Relaxed crystal structures

ScNiRhGe3 (I4/mmm), relaxed in r2SCAN:
{"group": "I4/mmm", "cell": {"a": 4.022, "c": 24.008}, "sites": [["Sc", "4e", 0, 0, 0.1486], ["Ni", "4e", 0, 0, 0.4019], ["Rh", "4d", 0, 0.5, 0.25], ["Ge", "4e", 0, 0, 0.3077], ["Ge", "8g", 0, 0.5, 0.0518]]}

Sc2Ni3Al4Si6 (I4/mmm), relaxed in r2SCAN:
{"group": "I4/mmm", "cell": {"a": 3.913, "c": 29.223}, "sites": [["Sc", "4e", 0, 0, 0.2884], ["Ni", "2a", 0, 0, 0], ["Ni", "4e", 0, 0, 0.4123], ["Al", "8g", 0, 0.5, 0.1354], ["Si", "8g", 0, 0.5, 0.0446], ["Si", "4e", 0, 0, 0.1954]]}

Ti2NiAl4Si2 (I4/mmm), relaxed in r2SCAN:
{"group": "I4/mmm", "cell": {"a": 3.893, "c": 18.027}, "sites": [["Ti", "4e", 0, 0, 0.1903], ["Ni", "2a", 0, 0, 0], ["Al", "8g", 0, 0.5, 0.0751], ["Si", "4e", 0, 0, 0.3281]]}

Sc2NiSi6 (I4/mmm), relaxed in r2SCAN:
{"group": "I4/mmm", "cell": {"a": 4.081, "c": 16.919}, "sites": [["Sc", "4e", 0, 0, 0.1832], ["Ni", "2a", 0, 0, 0], ["Si", "8g", 0, 0.5, 0.0725], ["Si", "4e", 0, 0, 0.3425]]}

Sc2NiAl2Si4 (I4/mmm), relaxed in r2SCAN:
{"group": "I4/mmm", "cell": {"a": 4.091, "c": 17.593}, "sites": [["Sc", "4e", 0, 0, 0.1775], ["Ni", "2a", 0, 0, 0], ["Si", "8g", 0, 0.5, 0.07], ["Al", "4e", 0, 0, 0.3384]]}

Sc4Ni3Al4Si4 (I4/mmm), relaxed in PBE:
{"group": "I4/mmm", "cell": {"a": 3.948, "c": 31.246}, "sites": [["Sc", "4e", 0, 0, 0.1158], ["Sc", "4e", 0, 0, 0.3122], ["Ni", "2a", 0, 0, 0], ["Ni", "4d", 0, 0.5, 0.25], ["Al", "8g", 0, 0.5, 0.0433], ["Si", "4e", 0, 0, 0.3996], ["Si", "4e", 0, 0, 0.2071]]}

Ni3Al2Si5 (I4/mmm), no spin, relaxed in r2SCAN:
{"group": "I4/mmm", "cell": {"a": 8.294, "c": 7.661}, "sites": [["Ni", "4e", 0, 0, 0.33], ["Ni", "8i", 0.3358, 0, 0], ["Al", "8j", 0.2474, 0.5, 0], ["Si", "4d", 0, 0.5, 0.25], ["Si", "16m", 0.1658, 0.1658, 0.1663]]}

Zr2NiAl4Si2 (I4/mmm), relaxed in PBE:
{"group": "I4/mmm", "cell": {"a": 3.997, "c": 18.585}, "sites": [["Zr", "4e", 0, 0, 0.191], ["Ni", "2a", 0, 0, 0], ["Al", "8g", 0, 0.5, 0.072], ["Si", "4e", 0, 0, 0.3345]]}

YNiAl2Si (I4/mmm), relaxed in PBE:
{"group": "I4/mmm", "cell": {"a": 4.041, "c": 20.404}, "sites": [["Y", "4e", 0, 0, 0.1922], ["Ni", "2a", 0, 0, 0], ["Ni", "2b", 0, 0, 0.5], ["Al", "8g", 0, 0.5, 0.0722], ["Si", "4e", 0, 0, 0.3379]]}

Zr3Ni2Al9Si2 (I4/mmm), relaxed in r2SCAN:
{"group": "I4/mmm", "cell": {"a": 4.029, "c": 31.942}, "sites": [["Zr", "2a", 0, 0, 0], ["Zr", "4e", 0, 0, 0.2155], ["Ni", "4e", 0, 0, 0.1062], ["Al", "2b", 0, 0, 0.5], ["Al", "8g", 0, 0.5, 0.0648], ["Al", "8g", 0, 0.5, 0.1474], ["Si", "4e", 0, 0, 0.2987]]}
